Relaxed structures: P-6m2 WN(0001) on Fdd2 PdF4(100)

4 cells of WN(0001) on 1 of PdF4(100), with [1-210] along [01-1]; the film is strained by −1.8% and −4.2% in the plane and +2.3% along its normal. The learned potential PET-MAD placed the film on the substrate, for up to three pairs of terminations. DFT then relaxed up to 6 Å on each side of the interface, with the rest of the substrate held and the rest of the film rigid, and the same atoms of each slab alone.

The interface (40 F, 16 N, 10 Pd and 16 W atoms), relaxed in r2SCAN+rVV10:
82
Lattice="5.4834 0 0 2.6379 4.8072 0 0 0 48" pbc="T T F"
F 3.426 1.442 6.736
F 4.721 3.71 7.078
Pd 4.273 2.283 8.144
F 2.721 3.004 8.816
F 4.053 0.612 9.241
F 1.327 0.597 9.4
F 5.388 3.046 9.594
Pd 2.699 0.015 10.494
F 2.749 1.612 11.422
F 6.821 4.039 11.601
F 4.069 4.036 11.742
F 5.502 1.573 11.754
Pd 5.441 0.071 12.815
F 4.078 0.738 13.876
F 2.622 3.173 13.875
F 1.303 0.769 14.029
F 5.397 3.142 14.028
Pd 6.76 2.475 15.09
F 2.759 1.631 16.15
F 6.831 3.991 16.151
F 5.501 1.631 16.304
F 4.09 3.991 16.303
Pd 4.018 2.475 17.365
F 4.045 0.769 18.425
F 2.655 3.142 18.426
F 1.336 0.738 18.578
F 5.364 3.173 18.579
Pd 2.699 0.071 19.64
F 2.771 1.587 20.701
F 6.82 4.035 20.7
F 5.512 1.587 20.853
F 4.078 4.035 20.854
Pd 5.441 0.071 21.914
F 4.078 0.738 22.976
F 2.622 3.173 22.975
F 1.303 0.769 23.129
F 5.397 3.142 23.128
Pd 6.758 2.483 24.189
F 6.793 4.015 25.215
F 2.762 1.637 25.26
F 4.023 4.037 25.326
F 5.519 1.692 25.468
Pd 3.996 2.56 26.441
F 2.551 3.228 27.38
F 3.978 1.011 27.679
F 5.19 3.474 27.651
F 1.02 1.471 28.479
Pd 5.665 4.775 29.294
F 2.566 4.188 29.487
F 4.409 2.348 29.954
W 0.924 1.185 30.269
W 3.295 1.405 31.42
W 7.458 3.857 31.379
W 4.716 3.797 31.472
N 6.077 4.635 32.825
N 1.986 2.239 32.913
N 4.715 2.238 32.987
N 3.313 4.592 32.956
W 6.115 1.414 34.239
W 3.369 1.417 34.315
W 4.694 3.809 34.334
W 7.444 3.802 34.334
N 1.997 2.206 35.758
N 4.747 2.215 35.781
N 3.318 4.631 35.767
N 6.064 4.617 35.764
W 3.363 1.403 37.243
W 6.104 1.403 37.243
W 4.682 3.807 37.243
W 7.423 3.807 37.243
N 1.984 2.211 38.65
N 4.726 2.211 38.65
N 3.303 4.614 38.65
N 6.045 4.614 38.65
W 3.374 1.41 40.171
W 6.115 1.41 40.171
W 4.693 3.813 40.171
W 7.434 3.813 40.171
N 2.001 2.22 41.34
N 4.742 2.22 41.34
N 3.32 4.624 41.34
N 6.061 4.624 41.34

The slab of Fdd2 PdF4(100) alone (40 F and 10 Pd atoms), relaxed in r2SCAN+rVV10:
50
Lattice="5.4834 0 0 2.6379 4.8072 0 0 0 38.4" pbc="T T F"
F 3.426 1.442 7.563
F 4.721 3.71 7.905
Pd 4.273 2.283 8.971
F 2.721 3.004 9.643
F 4.053 0.612 10.068
F 1.327 0.597 10.226
F 5.388 3.046 10.421
Pd 2.699 0.015 11.32
F 2.749 1.612 12.248
F 6.821 4.039 12.428
F 5.502 1.573 12.58
F 4.069 4.036 12.569
Pd 5.441 0.071 13.641
F 4.078 0.738 14.703
F 2.622 3.173 14.702
F 1.303 0.769 14.856
F 5.397 3.142 14.855
Pd 6.76 2.475 15.916
F 2.759 1.631 16.977
F 6.831 3.991 16.978
F 5.501 1.631 17.131
F 4.09 3.991 17.13
Pd 4.018 2.475 18.191
F 4.045 0.769 19.252
F 2.655 3.142 19.253
F 1.336 0.738 19.405
F 5.364 3.173 19.406
Pd 2.699 0.071 20.466
F 2.771 1.587 21.528
F 6.82 4.035 21.527
F 5.512 1.587 21.68
F 4.078 4.035 21.681
Pd 5.441 0.071 22.741
F 4.078 0.738 23.803
F 2.622 3.173 23.802
F 1.303 0.769 23.956
F 5.397 3.142 23.954
Pd 6.772 2.489 25.011
F 2.859 1.702 25.957
F 6.886 4.013 26.027
F 5.572 1.731 26.365
F 4.083 4.095 26.74
Pd 3.987 2.363 27.412
F 3.833 0.481 27.976
F 2.314 2.678 28.327
F 5.071 2.855 28.936
Pd 6.742 3.986 29.472
F 0.124 0.091 29.997
F 2.963 0.215 30.464
F 6.942 2.732 30.804

The strained slab of P-6m2 WN(0001) alone (16 N and 16 W atoms), relaxed in r2SCAN+rVV10:
32
Lattice="5.4834 0 0 2.6379 4.8072 0 0 0 23.04" pbc="T T F"
W 3.231 1.61 6.523
W 5.972 1.609 6.523
W 4.55 4.013 6.523
W 7.291 4.013 6.523
N 0.549 0.022 7.99
N 3.291 0.022 7.991
N 1.868 2.426 7.99
N 4.609 2.426 7.99
W 3.239 1.615 9.438
W 5.981 1.615 9.438
W 4.558 4.018 9.438
W 7.3 4.018 9.438
N 0.533 0.013 10.918
N 3.275 0.013 10.918
N 1.852 2.417 10.918
N 4.594 2.416 10.918
W 3.22 1.603 12.378
W 5.961 1.603 12.378
W 4.539 4.007 12.378
W 7.28 4.007 12.378
N 0.522 0.007 13.785
N 3.264 0.007 13.785
N 1.842 2.411 13.785
N 4.583 2.411 13.785
W 3.231 1.61 15.306
W 5.972 1.61 15.306
W 4.55 4.013 15.306
W 7.292 4.013 15.306
N 0.539 0.016 16.476
N 3.28 0.016 16.476
N 1.858 2.42 16.476
N 4.599 2.42 16.476
